Relaxed structures from a DFT study of ZnP2 (P41212)

They can include metastable forms and reference structures, such as a clean host or a free molecule. Learned potentials proposed many of the starting structures, and made any amorphous part.

A crystal (ZnP2), relaxed in rev-vdW-DF2:
{"group": "P2_1/c", "cell": {"a": 8.863, "b": 7.288, "c": 7.572, "beta": 102.35}, "sites": [["P", "4e", 0.077, 0.2438, 0.8951], ["P", "4e", 0.2353, 0.0183, 0.4395], ["P", "4e", 0.2425, 0.0146, 0.9291], ["P", "4e", 0.3755, 0.0729, 0.7166], ["Zn", "4e", 0.0808, 0.7471, 0.3941], ["Zn", "4e", 0.3931, 0.0967, 0.2249]]}

A crystal (ZnP2), relaxed in rev-vdW-DF2:
{"group": "P4_12_12", "cell": {"a": 5.078, "c": 18.544}, "sites": [["P", "8b", 0.0072, 0.0189, 0.626], ["P", "8b", 0.1809, 0.6975, 0.559], ["Zn", "8b", 0.1361, 0.3468, 0.8003]]}

A crystal (ZnP2), relaxed in rev-vdW-DF2:
{"group": "P4_32_12", "cell": {"a": 5.078, "c": 18.544}, "sites": [["P", "8b", 0.0072, 0.0189, 0.374], ["P", "8b", 0.1809, 0.6975, 0.441], ["Zn", "8b", 0.1361, 0.3468, 0.1997]]}
